Relaxed structures from a DFT study of a free-standing (100) film of 6 cation layers cut from antipolar orthorhombic (Pbca) ZrO2; indexed on a 10.1 × 5.3 × 5.1 Å cell, with 1 × (O added as a peroxide) on each face per 27 Å² cell

They can include metastable forms, forms that only their symmetry keeps from distorting, and reference structures, such as a clean host or a free molecule. Many lattices were held, and may come from another functional. Learned potentials proposed many of the starting structures, and made any amorphous part.

A film (26 O and 12 Zr atoms), relaxed in r2SCAN+rVV10:
38
Lattice="5.0853 0 0 0 5.2627 0 0 0 29.1" pbc="T T F"
O 4.438 1.231 7.01
O 0.427 2.266 7.035
O 2.436 4.272 7.307
Zr 1.124 0.367 7.985
Zr 3.734 2.956 8.243
O 2.507 1.352 9.125
O 5.058 4.391 9.08
O 4.989 1.761 9.56
O 2.708 3.886 9.904
Zr 3.885 0.218 10.637
Zr 1.402 2.524 10.72
O 0.667 0.579 11.588
O 3.108 1.841 11.712
O 0.558 3.309 12.353
O 3.188 4.563 12.44
Zr 3.816 2.815 13.406
Zr 1.309 5.099 13.357
O 0.002 1.256 14.304
O 2.523 1.368 14.367
O 0.028 3.999 14.735
O 2.549 3.888 14.797
Zr 3.821 0.184 15.695
Zr 1.242 2.468 15.744
O 1.994 0.678 16.749
O 4.449 1.932 16.661
O 4.529 4.473 17.389
O 1.885 3.212 17.512
Zr 1.15 5.156 18.381
Zr 3.752 2.85 18.464
O 4.93 1.256 19.198
O 2.647 4.392 19.54
O 2.579 1.759 20.021
O 0.044 3.984 19.976
Zr 3.902 0.325 20.857
Zr 1.426 2.997 21.116
O 0.115 1.64 21.795
O 3.198 3.862 22.09
O 2.124 4.897 22.065

A film (26 O and 12 Zr atoms), relaxed in r2SCAN+rVV10:
38
Lattice="5.0853 0 0 0 5.2627 0 0 0 28.9" pbc="T T F"
O 2.47 1.102 6.976
O 0.451 3.257 6.993
O 4.484 4.307 7.045
Zr 3.706 2.352 7.901
Zr 1.267 5.029 8.07
O 0.007 1.271 8.968
O 2.535 3.582 9.013
O 2.483 0.898 9.425
O 0.114 3.938 9.655
Zr 3.959 0.049 10.544
Zr 1.336 2.416 10.483
O 0.577 0.745 11.516
O 3.209 2.033 11.455
O 3.113 4.576 12.206
O 0.636 3.318 12.25
Zr 3.834 2.778 13.21
Zr 1.279 5.07 13.224
O 5.076 1.251 14.169
O 2.526 1.36 14.176
O 2.552 3.892 14.604
O 0.01 4.006 14.595
Zr 3.807 0.187 15.547
Zr 1.242 2.473 15.565
O 4.44 1.939 16.507
O 1.975 0.682 16.574
O 4.516 4.482 17.24
O 1.879 3.22 17.334
Zr 1.141 5.162 18.219
Zr 3.744 2.851 18.3
O 4.925 1.261 19.043
O 2.635 4.39 19.375
O 2.566 1.755 19.85
O 0.034 3.986 19.814
Zr 3.89 0.323 20.693
Zr 1.411 2.991 20.95
O 0.1 1.639 21.636
O 3.182 3.858 21.924
O 2.109 4.893 21.897
